Relaxed structures from a DFT study of AlCl2 adsorbed on Ru(0001)

They can include metastable forms and reference structures, such as a clean host or a free molecule. Learned potentials proposed many of the starting structures, and made any amorphous part.

A slab (AlCl2Ru64), relaxed in rev-vdW-DF2 with the first 32 atoms held:
67
Lattice="10.8425 0 0 -5.4212 9.3898 0 0 0 22.5" pbc="T T F"
Ru 0 1.565 6
Ru 2.711 1.565 6
Ru 5.421 1.565 6
Ru 8.132 1.565 6
Ru -1.355 3.912 6
Ru 1.355 3.912 6
Ru 4.066 3.912 6
Ru 6.777 3.912 6
Ru -2.711 6.26 6
Ru 0 6.26 6
Ru 2.711 6.26 6
Ru 5.421 6.26 6
Ru -4.066 8.607 6
Ru -1.355 8.607 6
Ru 1.355 8.607 6
Ru 4.066 8.607 6
Ru 1.355 0.783 8.138
Ru 4.066 0.783 8.138
Ru 6.777 0.783 8.138
Ru 9.487 0.783 8.138
Ru 0 3.13 8.138
Ru 2.711 3.13 8.138
Ru 5.421 3.13 8.138
Ru 8.132 3.13 8.138
Ru -1.355 5.477 8.138
Ru 1.355 5.477 8.138
Ru 4.066 5.477 8.138
Ru 6.777 5.477 8.138
Ru -2.711 7.825 8.138
Ru 0 7.825 8.138
Ru 2.711 7.825 8.138
Ru 5.421 7.825 8.138
Ru 1.358 3.911 10.248
Ru 6.787 3.914 10.249
Ru 0.005 1.563 10.267
Ru 2.722 1.559 10.256
Ru 5.421 1.559 10.254
Ru 8.139 1.563 10.268
Ru -1.348 3.909 10.273
Ru 4.072 3.905 10.279
Ru -2.703 6.258 10.276
Ru 0.004 6.258 10.279
Ru 2.714 6.257 10.274
Ru 5.43 6.256 10.274
Ru -4.063 8.6 10.275
Ru -1.349 8.596 10.275
Ru 1.367 8.598 10.276
Ru 4.072 8.602 10.268
Ru 1.359 0.79 12.331
Ru 4.069 0.779 12.338
Ru 6.777 0.79 12.331
Ru 9.488 0.781 12.33
Ru 0.014 3.127 12.333
Ru 2.664 3.104 12.341
Ru 5.475 3.106 12.338
Ru 8.124 3.126 12.333
Ru -1.354 5.47 12.334
Ru 1.337 5.474 12.329
Ru 6.802 5.474 12.329
Ru -2.712 7.824 12.334
Ru 0.009 7.825 12.334
Ru 2.694 7.843 12.329
Ru 5.445 7.845 12.329
Ru 4.067 5.499 12.379
Al 4.079 3.424 14.438
Cl 4.062 5.671 14.861
Cl 4.067 2.428 16.3

A slab (AlCl2Ru64), relaxed in rev-vdW-DF2 with the first 32 atoms held:
67
Lattice="10.8425 0 0 -5.4212 9.3898 0 0 0 22.5" pbc="T T F"
Ru 0 1.565 6
Ru 2.711 1.565 6
Ru 5.421 1.565 6
Ru 8.132 1.565 6
Ru -1.355 3.912 6
Ru 1.355 3.912 6
Ru 4.066 3.912 6
Ru 6.777 3.912 6
Ru -2.711 6.26 6
Ru 0 6.26 6
Ru 2.711 6.26 6
Ru 5.421 6.26 6
Ru -4.066 8.607 6
Ru -1.355 8.607 6
Ru 1.355 8.607 6
Ru 4.066 8.607 6
Ru 1.355 0.783 8.138
Ru 4.066 0.783 8.138
Ru 6.777 0.783 8.138
Ru 9.487 0.783 8.138
Ru 0 3.13 8.138
Ru 2.711 3.13 8.138
Ru 5.421 3.13 8.138
Ru 8.132 3.13 8.138
Ru -1.355 5.477 8.138
Ru 1.355 5.477 8.138
Ru 4.066 5.477 8.138
Ru 6.777 5.477 8.138
Ru -2.711 7.825 8.138
Ru 0 7.825 8.138
Ru 2.711 7.825 8.138
Ru 5.421 7.825 8.138
Ru 5.428 1.558 10.247
Ru 0 6.262 10.248
Ru 5.435 6.262 10.249
Ru 0.006 1.559 10.274
Ru 2.713 1.55 10.259
Ru 8.14 1.559 10.274
Ru -1.353 3.909 10.27
Ru 1.363 3.908 10.263
Ru 4.074 3.913 10.268
Ru 6.782 3.913 10.273
Ru -2.705 6.259 10.278
Ru 2.718 6.256 10.268
Ru -4.058 8.601 10.273
Ru -1.356 8.602 10.279
Ru 1.365 8.606 10.273
Ru 4.075 8.603 10.268
Ru 1.347 0.778 12.33
Ru 9.5 0.776 12.326
Ru 0.006 3.13 12.336
Ru 2.685 3.111 12.336
Ru 8.165 3.151 12.322
Ru -1.347 5.468 12.327
Ru 1.321 5.495 12.347
Ru 4.105 5.504 12.345
Ru 6.777 5.482 12.329
Ru -2.717 7.814 12.332
Ru 0.008 7.786 12.319
Ru 2.721 7.807 12.335
Ru 5.42 7.827 12.336
Ru 4.062 0.785 12.354
Ru 6.789 0.777 12.353
Ru 5.421 3.128 12.358
Cl 5.453 1.522 14.266
Al 2.714 4.729 14.329
Cl 2.761 4.686 16.43

A slab (AlCl2Ru64), relaxed in rev-vdW-DF2 with the first 32 atoms held:
67
Lattice="10.8425 0 0 -5.4212 9.3898 0 0 0 22.5" pbc="T T F"
Ru 0 1.565 6
Ru 2.711 1.565 6
Ru 5.421 1.565 6
Ru 8.132 1.565 6
Ru -1.355 3.912 6
Ru 1.355 3.912 6
Ru 4.066 3.912 6
Ru 6.777 3.912 6
Ru -2.711 6.26 6
Ru 0 6.26 6
Ru 2.711 6.26 6
Ru 5.421 6.26 6
Ru -4.066 8.607 6
Ru -1.355 8.607 6
Ru 1.355 8.607 6
Ru 4.066 8.607 6
Ru 1.355 0.783 8.138
Ru 4.066 0.783 8.138
Ru 6.777 0.783 8.138
Ru 9.487 0.783 8.138
Ru 0 3.13 8.138
Ru 2.711 3.13 8.138
Ru 5.421 3.13 8.138
Ru 8.132 3.13 8.138
Ru -1.355 5.477 8.138
Ru 1.355 5.477 8.138
Ru 4.066 5.477 8.138
Ru 6.777 5.477 8.138
Ru -2.711 7.825 8.138
Ru 0 7.825 8.138
Ru 2.711 7.825 8.138
Ru 5.421 7.825 8.138
Ru 1.359 3.911 10.248
Ru 6.787 3.914 10.249
Ru 0.005 1.563 10.267
Ru 2.722 1.559 10.256
Ru 5.421 1.558 10.254
Ru 8.139 1.563 10.268
Ru -1.348 3.909 10.273
Ru 4.072 3.905 10.279
Ru -2.703 6.258 10.276
Ru 0.004 6.258 10.279
Ru 2.714 6.257 10.274
Ru 5.43 6.256 10.274
Ru -4.063 8.6 10.275
Ru -1.349 8.596 10.275
Ru 1.367 8.598 10.276
Ru 4.072 8.602 10.268
Ru 1.359 0.79 12.331
Ru 4.069 0.779 12.337
Ru 6.777 0.79 12.331
Ru 9.488 0.781 12.33
Ru 0.014 3.127 12.333
Ru 2.665 3.104 12.342
Ru 5.475 3.106 12.339
Ru 8.124 3.126 12.333
Ru -1.353 5.47 12.334
Ru 1.337 5.473 12.329
Ru 6.803 5.474 12.329
Ru -2.712 7.823 12.334
Ru 0.009 7.824 12.334
Ru 2.694 7.843 12.329
Ru 5.445 7.845 12.328
Ru 4.067 5.499 12.378
Al 4.083 3.431 14.439
Cl 4.062 5.679 14.859
Cl 4.085 2.442 16.304

A slab (AlCl2Ru64), relaxed in rev-vdW-DF2 with the first 32 atoms held:
67
Lattice="10.8425 0 0 -5.4212 9.3898 0 0 0 22.5" pbc="T T F"
Ru 0 1.565 6
Ru 2.711 1.565 6
Ru 5.421 1.565 6
Ru 8.132 1.565 6
Ru -1.355 3.912 6
Ru 1.355 3.912 6
Ru 4.066 3.912 6
Ru 6.777 3.912 6
Ru -2.711 6.26 6
Ru 0 6.26 6
Ru 2.711 6.26 6
Ru 5.421 6.26 6
Ru -4.066 8.607 6
Ru -1.355 8.607 6
Ru 1.355 8.607 6
Ru 4.066 8.607 6
Ru 1.355 0.783 8.138
Ru 4.066 0.783 8.138
Ru 6.777 0.783 8.138
Ru 9.487 0.783 8.138
Ru 0 3.13 8.138
Ru 2.711 3.13 8.138
Ru 5.421 3.13 8.138
Ru 8.132 3.13 8.138
Ru -1.355 5.477 8.138
Ru 1.355 5.477 8.138
Ru 4.066 5.477 8.138
Ru 6.777 5.477 8.138
Ru -2.711 7.825 8.138
Ru 0 7.825 8.138
Ru 2.711 7.825 8.138
Ru 5.421 7.825 8.138
Ru 0.006 1.556 10.273
Ru 2.709 1.559 10.279
Ru 5.428 1.564 10.27
Ru 8.145 1.567 10.275
Ru -1.352 3.912 10.274
Ru 1.369 3.905 10.258
Ru 4.067 3.899 10.257
Ru 6.784 3.905 10.268
Ru -2.701 6.259 10.271
Ru 0.001 6.254 10.262
Ru 2.714 6.261 10.283
Ru 5.43 6.265 10.253
Ru -4.051 8.607 10.28
Ru -1.359 8.604 10.274
Ru 1.365 8.602 10.255
Ru 4.074 8.604 10.253
Ru 1.343 0.781 12.332
Ru 4.069 0.783 12.349
Ru 6.783 0.774 12.346
Ru 9.498 0.775 12.328
Ru 0.008 3.132 12.331
Ru 2.709 3.141 12.334
Ru 8.139 3.141 12.328
Ru 5.423 3.17 12.328
Ru 1.315 5.446 12.349
Ru 4.117 5.447 12.345
Ru -1.354 5.465 12.333
Ru 6.77 5.478 12.328
Ru -2.739 7.794 12.335
Ru -0.001 7.824 12.345
Ru 2.741 7.847 12.348
Ru 5.423 7.825 12.335
Cl 5.411 0.024 14.265
Al 2.741 6.199 14.315
Cl 2.695 6.262 16.416

A slab (AlCl2Ru64), relaxed in rev-vdW-DF2 with the first 32 atoms held:
67
Lattice="10.8425 0 0 -5.4212 9.3898 0 0 0 22.5" pbc="T T F"
Ru 0 1.565 6
Ru 2.711 1.565 6
Ru 5.421 1.565 6
Ru 8.132 1.565 6
Ru -1.355 3.912 6
Ru 1.355 3.912 6
Ru 4.066 3.912 6
Ru 6.777 3.912 6
Ru -2.711 6.26 6
Ru 0 6.26 6
Ru 2.711 6.26 6
Ru 5.421 6.26 6
Ru -4.066 8.607 6
Ru -1.355 8.607 6
Ru 1.355 8.607 6
Ru 4.066 8.607 6
Ru 1.355 0.783 8.138
Ru 4.066 0.783 8.138
Ru 6.777 0.783 8.138
Ru 9.487 0.783 8.138
Ru 0 3.13 8.138
Ru 2.711 3.13 8.138
Ru 5.421 3.13 8.138
Ru 8.132 3.13 8.138
Ru -1.355 5.477 8.138
Ru 1.355 5.477 8.138
Ru 4.066 5.477 8.138
Ru 6.777 5.477 8.138
Ru -2.711 7.825 8.138
Ru 0 7.825 8.138
Ru 2.711 7.825 8.138
Ru 5.421 7.825 8.138
Ru 5.431 6.246 10.246
Ru 4.066 8.61 10.245
Ru 0.003 1.556 10.272
Ru 2.722 1.559 10.27
Ru 5.425 1.56 10.277
Ru 8.139 1.565 10.274
Ru -1.345 3.91 10.278
Ru 1.365 3.906 10.263
Ru 4.068 3.908 10.275
Ru 6.787 3.905 10.274
Ru -2.711 6.257 10.273
Ru 0.006 6.258 10.262
Ru 2.718 6.256 10.262
Ru -4.059 8.604 10.299
Ru -1.349 8.609 10.271
Ru 1.359 8.599 10.277
Ru 4.106 0.804 12.33
Ru 6.779 0.776 12.33
Ru 9.464 0.778 12.328
Ru -0.011 3.146 12.322
Ru 5.422 3.129 12.331
Ru 8.142 3.131 12.331
Ru 2.736 3.15 12.325
Ru 6.765 5.449 12.328
Ru -1.345 5.455 12.321
Ru 1.356 5.476 12.328
Ru 4.068 5.478 12.329
Ru 0.031 7.831 12.324
Ru 2.718 7.822 12.328
Ru 5.357 7.783 12.344
Ru 1.362 0.856 12.389
Ru -2.642 7.789 12.388
Al -4.362 8.433 14.361
Cl 1.266 1.172 14.96
Cl -2.414 7.544 14.955
